Relaxed structures: Yb on InGaP2(110)

The contact is strained to fit the semiconductor's face, in one or more orientations, and the learned potential PET-MAD chose the terminations. DFT then relaxed each cell, with the semiconductor's middle held.

A periodic cell with two interfaces (Ga16In18P37Yb29), relaxed in r2SCAN:
100
Lattice="4.002 5.7136 0 -8.0041 5.7136 0 3.3184 -0.2007 37.2086" pbc="T T T"
In -2.001 2.857 0
In 2.001 2.857 0
P -4.002 4.406 0
P 0 4.406 0
In -2.001 8.57 0
P -4.002 10.119 0
Ga -4.002 5.714 2.001
Ga 0 5.714 2.001
Ga 4.002 5.714 2.001
P -6.003 7.021 2.001
P -2.001 7.021 2.001
P 2.001 7.021 2.001
In -2.001 2.857 4.002
In 2.001 2.857 4.002
P -4.002 4.406 4.002
P 0 4.406 4.002
In -2.001 8.57 4.002
P -4.002 10.119 4.002
Ga -4.002 5.714 6.003
Ga 0 5.714 6.003
Ga 4.002 5.714 6.003
P -6.003 7.021 6.003
P -2.001 7.021 6.003
P 2.001 7.021 6.003
P -0.013 4.351 7.886
In -2.03 2.716 8.06
In 2.079 2.773 8.119
P -4.038 10.232 8.126
P -3.846 4.568 8.265
In -1.942 8.499 8.258
Ga -1.477 5.809 9.201
Ga 3.078 6.373 9.59
P 1.609 1.498 10.338
Yb -0.153 3.646 10.595
Yb -3.676 5.974 10.94
Yb 0.118 7.686 10.88
Yb -3.155 10.344 11.216
P 1.919 5.312 11.446
P -2.261 3.596 12.518
P -2.486 7.999 12.62
Yb 2.378 2.646 12.831
Yb 2.785 6.782 13.543
P -6.565 5.845 13.732
Yb -1.163 5.83 13.824
Yb -0.501 9.692 14.023
Yb -3.396 9.258 15.429
In 1.549 4.715 15.786
Yb 1.79 1.409 16.174
Yb -1.394 3.275 16.176
In -3.303 5.711 16.537
Yb -0.4 6.909 17.257
Yb 3.143 6.254 18.565
Yb -1.563 10.286 18.614
Yb 1.05 3.659 18.944
Yb -3.747 7.553 19.027
Yb -2.292 3.958 19.477
Yb -0.739 7.264 20.844
Yb 1.904 1.233 21.428
Yb 3.901 4.189 21.514
In 2.395 7.173 21.75
P -3.305 7.276 22.061
Yb 0.342 4.305 22.561
Yb -3.534 4.54 22.667
Yb -1.502 7.143 24.398
Yb 3.004 2.522 24.529
P -1.55 4.325 24.595
Yb 5.265 5.291 24.595
Yb 2.593 7.282 25.009
P -2.823 8.824 26.152
Yb 0.211 9.909 26.377
P 1.068 1.689 26.55
Yb 0.379 4.477 26.59
P 0.512 7.217 26.831
Ga 3.494 4.82 26.893
Ga -1.807 6.617 27.405
Yb 3.438 1.362 27.899
P -0.801 4.313 29.144
In 1.273 8.329 29.139
P -0.555 10.191 29.141
In 1.073 2.695 29.248
P 3.342 4.092 29.216
In -2.364 8.507 29.273
P 1.317 1.107 31.206
Ga -4.686 5.513 31.206
Ga -0.684 5.513 31.206
Ga 3.318 5.513 31.206
P -2.685 6.821 31.206
P 1.317 6.821 31.206
In 1.317 2.656 33.207
P -0.684 4.205 33.207
P 3.318 4.205 33.207
In -2.685 8.37 33.207
In 1.317 8.37 33.207
P -0.684 9.919 33.207
Ga -4.686 5.513 35.208
Ga -0.684 5.513 35.208
Ga 3.318 5.513 35.208
P -2.685 6.821 35.208
P 1.317 6.821 35.208
P 5.319 6.821 35.208
